Relaxed crystal structures

Li3Mn2(P2O7)2 (P1), relaxed in r2SCAN+U:
{"group": "P1", "cell": {"a": 4.996, "b": 6.924, "c": 8.197, "alpha": 89.61, "beta": 88.74, "gamma": 71.61}, "sites": [["Li", "1a", 0, 0, 0], ["Li", "1a", 0.1133, 0.5703, 0.6931], ["Li", "1a", 0.658, 0.3235, 0.4911], ["Mn", "1a", 0.0606, 0.931, 0.3472], ["Mn", "1a", 0.6305, 0.3899, 0.8663], ["P", "1a", 0.0452, 0.5811, 0.0755], ["P", "1a", 0.2294, 0.136, 0.6632], ["P", "1a", 0.4297, 0.1839, 0.1795], ["P", "1a", 0.6428, 0.7446, 0.5527], ["O", "1a", 0.0364, 0.1536, 0.8101], ["O", "1a", 0.0694, 0.1393, 0.5045], ["O", "1a", 0.206, 0.5921, 0.9164], ["O", "1a", 0.2128, 0.0674, 0.1795], ["O", "1a", 0.2514, 0.4213, 0.1967], ["O", "1a", 0.3786, 0.2972, 0.6578], ["O", "1a", 0.4691, 0.7364, 0.4089], ["O", "1a", 0.4657, 0.9182, 0.6778], ["O", "1a", 0.5872, 0.1534, 0.0171], ["O", "1a", 0.6167, 0.1416, 0.3262], ["O", "1a", 0.7226, 0.5491, 0.6542], ["O", "1a", 0.787, 0.5208, 0.0505], ["O", "1a", 0.9255, 0.7833, 0.5179], ["O", "1a", 0.9801, 0.7839, 0.1663]]}

LiMn2O3 (P1), relaxed in r2SCAN+U:
{"group": "P1", "cell": {"a": 5.142, "b": 5.2, "c": 9.935, "alpha": 94.13, "beta": 92.53, "gamma": 116.59}, "sites": [["Li", "1a", 0, 0, 0], ["Li", "1a", 0.1656, 0.8356, 0.501], ["Li", "1a", 0.6583, 0.3222, 0.9966], ["Li", "1a", 0.8297, 0.1364, 0.4991], ["Mn", "1a", 0.0743, 0.4029, 0.2486], ["Mn", "1a", 0.2442, 0.2286, 0.7514], ["Mn", "1a", 0.3387, 0.6639, 0.9975], ["Mn", "1a", 0.4137, 0.074, 0.2489], ["Mn", "1a", 0.4953, 0.487, 0.4995], ["Mn", "1a", 0.5855, 0.9055, 0.7494], ["Mn", "1a", 0.7519, 0.744, 0.2487], ["Mn", "1a", 0.9131, 0.5681, 0.7497], ["O", "1a", 0.0243, 0.6787, 0.136], ["O", "1a", 0.1181, 0.1422, 0.3694], ["O", "1a", 0.1907, 0.5043, 0.6382], ["O", "1a", 0.2853, 0.9637, 0.8733], ["O", "1a", 0.3501, 0.3685, 0.1296], ["O", "1a", 0.4785, 0.7831, 0.3702], ["O", "1a", 0.5149, 0.19, 0.6282], ["O", "1a", 0.6358, 0.6041, 0.8695], ["O", "1a", 0.7033, 0.0011, 0.1253], ["O", "1a", 0.8021, 0.4669, 0.3606], ["O", "1a", 0.8741, 0.8321, 0.6278], ["O", "1a", 0.9755, 0.2998, 0.865]]}

Li2Mn3Si3O10 (C2/c), relaxed in r2SCAN+U:
{"group": "C2/c", "cell": {"a": 15.874, "b": 4.853, "c": 10.504, "beta": 92.92}, "sites": [["Li", "8f", 0.0569, 0.1946, 0.9731], ["Mn", "4c", 0.25, 0.25, 0], ["Mn", "8f", 0.1499, 0.2233, 0.7053], ["Si", "4e", 0, 0.2035, 0.25], ["Si", "8f", 0.1539, 0.3171, 0.3997], ["O", "8f", 0.0396, 0.022, 0.139], ["O", "8f", 0.0702, 0.4268, 0.3121], ["O", "8f", 0.145, 0.4593, 0.538], ["O", "8f", 0.153, 0.0151, 0.8956], ["O", "8f", 0.2333, 0.4676, 0.3364]]}

Li2Mn3Si3O10 (C2/c), relaxed in r2SCANh:
{"group": "C2/c", "cell": {"a": 15.834, "b": 4.833, "c": 10.442, "beta": 92.99}, "sites": [["Li", "8f", 0.0564, 0.194, 0.972], ["Mn", "4c", 0.25, 0.25, 0], ["Mn", "8f", 0.1506, 0.2211, 0.7049], ["Si", "4e", 0, 0.205, 0.25], ["Si", "8f", 0.1541, 0.3182, 0.3997], ["O", "8f", 0.04, 0.0231, 0.1391], ["O", "8f", 0.0699, 0.4286, 0.3133], ["O", "8f", 0.1465, 0.4589, 0.5391], ["O", "8f", 0.153, 0.0144, 0.8952], ["O", "8f", 0.2333, 0.4694, 0.3358]]}

Li4Mn3Ti5O16 (Cm), relaxed in r2SCAN+U:
{"group": "Cm", "cell": {"a": 10.475, "b": 5.819, "c": 9.525, "beta": 92.25}, "sites": [["Li", "2a", 0, 0, 0], ["Li", "2a", 0.0103, 0, 0.5032], ["Li", "2a", 0.3376, 0, 0.4111], ["Li", "2a", 0.6592, 0, 0.9076], ["Mn", "2a", 0.838, 0, 0.218], ["Mn", "4b", 0.4162, 0.2462, 0.7196], ["Ti", "2a", 0.1752, 0, 0.7379], ["Ti", "2a", 0.3418, 0, 0.0048], ["Ti", "2a", 0.6704, 0, 0.5072], ["Ti", "4b", 0.0986, 0.2531, 0.2294], ["O", "2a", 0.0028, 0, 0.8112], ["O", "2a", 0.0145, 0, 0.3159], ["O", "2a", 0.1716, 0, 0.1114], ["O", "2a", 0.3329, 0, 0.6199], ["O", "2a", 0.4744, 0, 0.8459], ["O", "2a", 0.527, 0, 0.348], ["O", "2a", 0.6563, 0, 0.1133], ["O", "2a", 0.8439, 0, 0.601], ["O", "4b", 0.0988, 0.2519, 0.6022], ["O", "4b", 0.2371, 0.2705, 0.3552], ["O", "4b", 0.2505, 0.2189, 0.856], ["O", "4b", 0.4269, 0.24, 0.0967]]}

Li4Mn3Ti5O16 (Pm), relaxed in r2SCAN+U:
{"group": "Pm", "cell": {"a": 5.814, "b": 5.91, "c": 8.703, "beta": 90.17}, "sites": [["Li", "1a", 0, 0, 0], ["Li", "1a", 0.2369, 0, 0.3834], ["Li", "1a", 0.4906, 0, 0.7737], ["Li", "1b", 0.5059, 0.5, 0.5049], ["Mn", "1b", 0.2487, 0.5, 0.8874], ["Mn", "1b", 0.7463, 0.5, 0.8836], ["Mn", "1b", 0.9928, 0.5, 0.2765], ["Ti", "1a", 0.7276, 0, 0.4008], ["Ti", "2c", 0.008, 0.2525, 0.6303], ["Ti", "2c", 0.4926, 0.245, 0.146], ["O", "1a", 0.2102, 0, 0.6448], ["O", "1a", 0.2806, 0, 0.1317], ["O", "1a", 0.7258, 0, 0.156], ["O", "1a", 0.76, 0, 0.6209], ["O", "1b", 0.2229, 0.5, 0.6283], ["O", "1b", 0.2724, 0.5, 0.1412], ["O", "1b", 0.7174, 0.5, 0.1359], ["O", "1b", 0.7798, 0.5, 0.6365], ["O", "2c", 0.4977, 0.281, 0.9093], ["O", "2c", 0.5056, 0.2312, 0.3644], ["O", "2c", 0.9817, 0.224, 0.4112], ["O", "2c", 0.9978, 0.2813, 0.8659]]}

Li4Mn3Ti5O16 (P21), relaxed in r2SCAN+U:
{"group": "P2_1", "cell": {"a": 8.433, "b": 8.388, "c": 8.405, "beta": 89.93}, "sites": [["Mn", "2a", 0.0017, 0.0055, 0.7468], ["Mn", "2a", 0.4981, 0.5, 0.7493], ["Mn", "2a", 0.1236, 0.3784, 0.6231], ["Li", "2a", 0.2495, 0.2532, -0.0006], ["Li", "2a", 0.7531, 0.2473, 0.4994], ["Li", "2a", 0.6308, 0.632, 0.3723], ["Li", "2a", 0.1203, 0.8695, 0.1284], ["Ti", "2a", 0.6217, 0.1289, 0.8677], ["Ti", "2a", 0.8826, 0.1172, 0.1232], ["Ti", "2a", 0.3852, 0.3791, 0.3781], ["Ti", "2a", 0.3677, 0.8838, 0.8731], ["Ti", "2a", 0.871, 0.6167, 0.6251], ["O", "2a", 0.3884, 0.3888, 0.1396], ["O", "2a", 0.8857, 0.1076, 0.3654], ["O", "2a", 0.864, 0.8648, 0.6074], ["O", "2a", 0.3617, 0.6398, 0.8883], ["O", "2a", 0.1031, 0.1317, 0.1451], ["O", "2a", 0.6044, 0.3735, 0.3602], ["O", "2a", 0.3924, 0.1061, 0.8782], ["O", "2a", 0.8968, 0.3952, 0.6193], ["O", "2a", 0.1255, 0.3916, 0.8472], ["O", "2a", 0.6274, 0.1098, 0.6457], ["O", "2a", 0.126, 0.1545, 0.6077], ["O", "2a", 0.6268, 0.3557, 0.8923], ["O", "2a", 0.8573, 0.1222, 0.8979], ["O", "2a", 0.3524, 0.376, 0.605], ["O", "2a", 0.1459, 0.8586, 0.8709], ["O", "2a", 0.647, 0.6423, 0.6257]]}
